Relaxed surfaces of Zn2GaInO5 (R3m)

Miller indices refer to the conventional cell with roughly a = 3.3 Å, c = 33.6 Å. A slab's termination, or an adsorbate's site, needn't be the most stable one. Unless it was free, the lattice is the bulk crystal's, which may come from another functional.

A (11-20) slab with CO added as an adsorbate (1 C, 5 Ga, 5 In, 26 O and 10 Zn atoms), relaxed in r2SCAN with the first 18 atoms held:
47
Lattice="5.7118 0 0 1.9039 11.2006 0 0 0 20.9354" pbc="T T F"
O 3.771 4.459 5.825
O 3.714 0.787 5.873
O 5.808 2.434 5.929
O 5.507 7.263 5.906
O 2.09 9.485 5.95
Ga 3.972 2.626 6.039
Zn 5.578 0.223 6.098
In 3.81 8.405 6.068
Zn 5.398 5.377 6.151
Ga 0.964 2.652 7.534
O 0.898 4.677 7.479
Zn 2.822 5.142 7.483
O 2.839 7.146 7.511
In 6.688 8.271 7.487
Zn 2.879 0.176 7.567
O 2.852 2.721 7.627
O 4.845 9.401 7.628
O 0.993 0.674 7.661
O 5.724 2.679 9.202
O 3.837 4.651 9.163
Zn 5.719 5.257 9.182
O 5.717 7.214 9.162
In 3.83 8.285 9.201
O 1.927 9.324 9.234
Zn 5.718 0.092 9.259
O 3.814 0.701 9.278
Ga 3.815 2.664 9.264
Zn 2.842 5.209 10.723
O 2.856 7.142 10.742
O 0.987 4.715 10.772
Zn 2.818 0.096 10.914
Ga 0.893 2.717 10.896
O 2.82 2.734 10.88
In 6.677 8.16 10.92
O 4.829 9.328 10.902
O 0.928 0.723 10.974
O 5.473 3.05 12.325
Zn 7.431 11.023 12.291
O 5.591 7.032 12.442
In 3.843 8.071 12.371
Zn 5.745 5.076 12.503
O 2.131 9.195 12.528
O 3.833 0.633 12.558
Ga 3.756 2.472 12.589
O 3.538 5.152 12.735
C 2.838 4.18 13.286
O 1.723 4.375 13.768

A (11-20) slab with CO added as an adsorbate (1 C, 5 Ga, 5 In, 26 O and 10 Zn atoms), relaxed in r2SCAN with the first 18 atoms held:
47
Lattice="5.7118 0 0 1.9039 11.2006 0 0 0 20.9354" pbc="T T F"
O 3.771 4.459 5.825
O 3.714 0.787 5.873
O 5.808 2.434 5.929
O 5.507 7.263 5.906
O 2.09 9.485 5.95
Ga 3.972 2.626 6.039
Zn 5.578 0.223 6.098
In 3.81 8.405 6.068
Zn 5.398 5.377 6.151
Ga 0.964 2.652 7.534
O 0.898 4.677 7.479
Zn 2.822 5.142 7.483
O 2.839 7.146 7.511
In 6.688 8.271 7.487
Zn 2.879 0.176 7.567
O 2.852 2.721 7.627
O 4.845 9.401 7.628
O 0.993 0.674 7.661
Zn 0.023 0.018 9.222
O 3.886 0.731 9.217
Ga 3.853 2.705 9.209
O 5.755 2.785 9.219
O 3.793 4.702 9.208
Zn 5.727 5.209 9.232
O 5.731 7.186 9.207
In 3.834 8.199 9.211
O 1.95 9.262 9.223
O 0.992 0.684 10.796
O 2.867 2.711 10.805
O 4.846 9.401 10.81
Zn 2.882 0.174 10.865
Ga 0.977 2.668 10.896
O 0.913 4.681 10.94
Zn 2.853 5.143 10.943
O 2.837 7.138 10.904
In 6.68 8.245 10.94
Zn 5.581 0.172 12.325
Ga 3.994 2.63 12.376
In 3.814 8.374 12.352
O 5.84 2.49 12.529
Zn 5.528 5.303 12.461
O 5.504 7.24 12.518
O 2.092 9.449 12.494
O 3.752 0.794 12.552
O 3.777 4.459 12.609
C 0.921 4.507 14.12
O 1.389 4.006 15.011

A (11-20) slab with CO added as an adsorbate (1 C, 5 Ga, 5 In, 26 O and 10 Zn atoms), relaxed in r2SCAN with the first 18 atoms held:
47
Lattice="5.7118 0 0 1.9039 11.2006 0 0 0 20.9354" pbc="T T F"
O 3.771 4.459 5.825
O 3.714 0.787 5.873
O 5.808 2.434 5.929
O 5.507 7.263 5.906
O 2.09 9.485 5.95
Ga 3.972 2.626 6.039
Zn 5.578 0.223 6.098
In 3.81 8.405 6.068
Zn 5.398 5.377 6.151
Ga 0.964 2.652 7.534
O 0.898 4.677 7.479
Zn 2.822 5.142 7.483
O 2.839 7.146 7.511
In 6.688 8.271 7.487
Zn 2.879 0.176 7.567
O 2.852 2.721 7.627
O 4.845 9.401 7.628
O 0.993 0.674 7.661
O 3.868 0.712 9.232
Ga 3.852 2.687 9.21
O 5.753 2.733 9.217
O 3.807 4.68 9.194
Zn 5.711 5.247 9.18
O 5.719 7.215 9.192
In 3.83 8.245 9.211
O 1.945 9.29 9.232
Zn 0.034 0.057 9.268
O 2.863 2.676 10.803
O 0.947 4.718 10.819
O 2.848 7.133 10.841
Zn 2.883 0.189 10.908
O 0.955 0.71 10.914
Ga 0.974 2.699 10.893
Zn 2.853 5.158 10.906
In 6.678 8.213 10.936
O 4.845 9.4 10.874
Zn 5.467 5.174 12.3
Ga 3.989 2.677 12.378
In 3.826 8.257 12.355
Zn 5.637 0.039 12.465
O 5.829 2.872 12.52
O 5.516 7.116 12.477
O 2.087 9.311 12.519
O 3.848 0.835 12.56
O 3.675 4.497 12.604
C 0.953 0.942 14.122
O 1.419 1.482 14.992

A (11-20) slab with H2O added as an adsorbate (5 Ga, 2 H, 5 In, 26 O and 10 Zn atoms), relaxed in r2SCAN with the first 18 atoms held:
48
Lattice="5.7118 0 0 1.9039 11.2006 0 0 0 20.9354" pbc="T T F"
O 3.771 4.459 5.825
O 3.714 0.787 5.873
O 5.808 2.434 5.929
O 5.507 7.263 5.906
O 2.09 9.485 5.95
Ga 3.972 2.626 6.039
Zn 5.578 0.223 6.098
In 3.81 8.405 6.068
Zn 5.398 5.377 6.151
Ga 0.964 2.652 7.534
O 0.898 4.677 7.479
Zn 2.822 5.142 7.483
O 2.839 7.146 7.511
In 6.688 8.271 7.487
Zn 2.879 0.176 7.567
O 2.852 2.721 7.627
O 4.845 9.401 7.628
O 0.993 0.674 7.661
O 3.899 0.745 9.207
Ga 3.843 2.72 9.216
O 5.744 2.814 9.21
O 3.767 4.715 9.237
Zn 5.718 5.2 9.219
O 5.736 7.169 9.209
In 3.835 8.183 9.237
O 1.946 9.247 9.216
Zn 1.921 11.193 9.2
O 0.998 0.678 10.741
Zn 2.876 0.173 10.809
O 2.854 2.688 10.811
O 4.829 9.412 10.772
Ga 0.96 2.653 10.885
In 6.68 8.263 10.946
O 0.901 4.654 10.966
Zn 2.812 5.189 10.971
O 2.854 7.182 10.975
Zn 5.588 0.243 12.305
Zn 5.379 5.404 12.261
Ga 3.942 2.624 12.395
In 3.827 8.527 12.432
O 5.768 2.36 12.478
O 5.508 7.26 12.487
O 1.993 9.515 12.503
O 3.656 0.772 12.595
O 3.772 4.45 12.609
H 5.136 10.726 13.478
H 5.895 9.394 13.763
O 5.007 9.79 13.855

A (11-20) slab with H2O added as an adsorbate (5 Ga, 2 H, 5 In, 26 O and 10 Zn atoms), relaxed in r2SCAN with the first 18 atoms held:
48
Lattice="5.7118 0 0 1.9039 11.2006 0 0 0 20.9354" pbc="T T F"
O 3.771 4.459 5.825
O 3.714 0.787 5.873
O 5.808 2.434 5.929
O 5.507 7.263 5.906
O 2.09 9.485 5.95
Ga 3.972 2.626 6.039
Zn 5.578 0.223 6.098
In 3.81 8.405 6.068
Zn 5.398 5.377 6.151
Ga 0.964 2.652 7.534
O 0.898 4.677 7.479
Zn 2.822 5.142 7.483
O 2.839 7.146 7.511
In 6.688 8.271 7.487
Zn 2.879 0.176 7.567
O 2.852 2.721 7.627
O 4.845 9.401 7.628
O 0.993 0.674 7.661
O 3.868 0.711 9.234
Ga 3.853 2.686 9.21
O 5.753 2.733 9.217
O 3.808 4.676 9.194
Zn 5.711 5.249 9.179
O 5.718 7.217 9.192
In 3.83 8.25 9.214
O 1.944 9.291 9.23
Zn 0.037 0.057 9.275
O 2.877 2.661 10.814
O 0.956 4.712 10.809
O 2.853 7.132 10.836
Zn 2.877 0.195 10.903
O 0.943 0.717 10.918
Ga 0.981 2.698 10.886
Zn 2.859 5.162 10.904
In 6.678 8.212 10.935
O 4.843 9.407 10.884
Zn 5.482 5.177 12.301
Ga 4.003 2.687 12.392
In 3.825 8.249 12.363
O 5.848 2.903 12.531
O 5.517 7.111 12.468
O 2.076 9.282 12.519
Zn 7.544 11.197 12.509
O 3.837 0.845 12.607
O 3.683 4.501 12.599
H 2.145 0.777 13.584
H 0.935 1.787 13.579
O 1.214 0.881 13.882

A (11-20) slab with H2O added as an adsorbate (5 Ga, 2 H, 5 In, 26 O and 10 Zn atoms), relaxed in r2SCAN with the first 18 atoms held:
48
Lattice="5.7118 0 0 1.9039 11.2006 0 0 0 20.9354" pbc="T T F"
O 3.771 4.459 5.825
O 3.714 0.787 5.873
O 5.808 2.434 5.929
O 5.507 7.263 5.906
O 2.09 9.485 5.95
Ga 3.972 2.626 6.039
Zn 5.578 0.223 6.098
In 3.81 8.405 6.068
Zn 5.398 5.377 6.151
Ga 0.964 2.652 7.534
O 0.898 4.677 7.479
Zn 2.822 5.142 7.483
O 2.839 7.146 7.511
In 6.688 8.271 7.487
Zn 2.879 0.176 7.567
O 2.852 2.721 7.627
O 4.845 9.401 7.628
O 0.993 0.674 7.661
Zn 0.023 0.016 9.22
O 3.886 0.734 9.217
Ga 3.854 2.706 9.21
O 5.754 2.783 9.218
O 3.795 4.702 9.207
Zn 5.732 5.21 9.24
O 5.732 7.186 9.207
In 3.834 8.196 9.214
O 1.95 9.261 9.223
O 0.998 0.693 10.786
O 2.881 2.728 10.815
O 4.841 9.402 10.803
Zn 2.884 0.17 10.862
Ga 0.984 2.671 10.888
O 0.908 4.669 10.942
Zn 2.853 5.139 10.935
O 2.837 7.135 10.911
In 6.679 8.248 10.941
Zn 5.589 0.171 12.322
Ga 4.005 2.626 12.391
In 3.813 8.383 12.358
O 3.755 0.794 12.545
O 5.858 2.451 12.541
Zn 5.549 5.346 12.515
O 5.507 7.269 12.523
O 2.093 9.457 12.482
O 3.778 4.455 12.65
H 0.887 3.6 13.588
H 2.082 4.615 13.593
O 1.149 4.514 13.883

A (11-20) slab with H2O added as an adsorbate (5 Ga, 2 H, 5 In, 26 O and 10 Zn atoms), relaxed in r2SCAN with the first 18 atoms held:
48
Lattice="5.7118 0 0 1.9039 11.2006 0 0 0 20.9354" pbc="T T F"
O 3.771 4.459 5.825
O 3.714 0.787 5.873
O 5.808 2.434 5.929
O 5.507 7.263 5.906
O 2.09 9.485 5.95
Ga 3.972 2.626 6.039
Zn 5.578 0.223 6.098
In 3.81 8.405 6.068
Zn 5.398 5.377 6.151
Ga 0.964 2.652 7.534
O 0.898 4.677 7.479
Zn 2.822 5.142 7.483
O 2.839 7.146 7.511
In 6.688 8.271 7.487
Zn 2.879 0.176 7.567
O 2.852 2.721 7.627
O 4.845 9.401 7.628
O 0.993 0.674 7.661
Zn 5.706 0.033 9.202
O 3.865 0.769 9.227
O 5.723 2.838 9.229
O 3.733 4.7 9.248
Zn 5.705 5.168 9.217
O 5.778 7.135 9.209
In 3.862 8.168 9.186
O 1.967 9.291 9.163
Ga 3.796 2.722 9.284
O 4.88 9.405 10.606
Zn 2.799 0.165 10.776
O 0.934 0.702 10.784
Ga 0.875 2.645 10.95
O 2.817 2.643 10.938
Zn 2.765 5.311 10.893
O 2.898 7.262 10.92
In 6.761 8.376 10.913
O 0.892 4.652 11.017
Zn 5.446 5.642 12.192
Zn 5.47 0.217 12.33
In 3.949 8.639 12.338
O 5.454 2.29 12.43
O 3.788 4.828 12.516
O 5.619 7.473 12.529
O 2.167 9.551 12.46
Ga 3.771 3.015 12.581
O 5.432 11.098 12.617
H 3.175 0.575 13.235
O 2.838 2.176 13.894
H 1.944 2.512 14.009

A (11-20) slab (5 Ga, 5 In, 25 O and 10 Zn atoms), relaxed in r2SCAN with the first 18 atoms held:
45
Lattice="5.7118 0 0 1.9039 11.2006 0 0 0 20.9354" pbc="T T F"
O 3.771 4.459 5.825
O 3.714 0.787 5.873
O 5.808 2.434 5.929
O 5.507 7.263 5.906
O 2.09 9.485 5.95
Ga 3.972 2.626 6.039
Zn 5.578 0.223 6.098
In 3.81 8.405 6.068
Zn 5.398 5.377 6.151
Ga 0.964 2.652 7.534
O 0.898 4.677 7.479
Zn 2.822 5.142 7.483
O 2.839 7.146 7.511
In 6.688 8.271 7.487
Zn 2.879 0.176 7.567
O 2.852 2.721 7.627
O 4.845 9.401 7.628
O 0.993 0.674 7.661
Zn 0.019 0.013 9.216
O 3.885 0.734 9.218
Ga 3.846 2.705 9.216
O 5.75 2.799 9.217
O 3.782 4.709 9.215
Zn 5.72 5.205 9.214
O 5.734 7.182 9.216
In 3.836 8.194 9.216
O 1.951 9.257 9.217
O 0.993 0.674 10.774
O 2.852 2.725 10.804
O 4.845 9.401 10.806
Zn 2.879 0.175 10.866
Ga 0.964 2.651 10.898
Zn 2.822 5.141 10.947
O 2.839 7.145 10.92
In 6.687 8.269 10.944
O 0.897 4.68 10.951
Zn 5.574 0.22 12.333
Zn 5.398 5.374 12.282
Ga 3.971 2.627 12.393
In 3.809 8.404 12.363
O 5.807 2.438 12.504
O 5.505 7.26 12.526
O 2.089 9.482 12.483
O 3.711 0.789 12.561
O 3.769 4.46 12.607
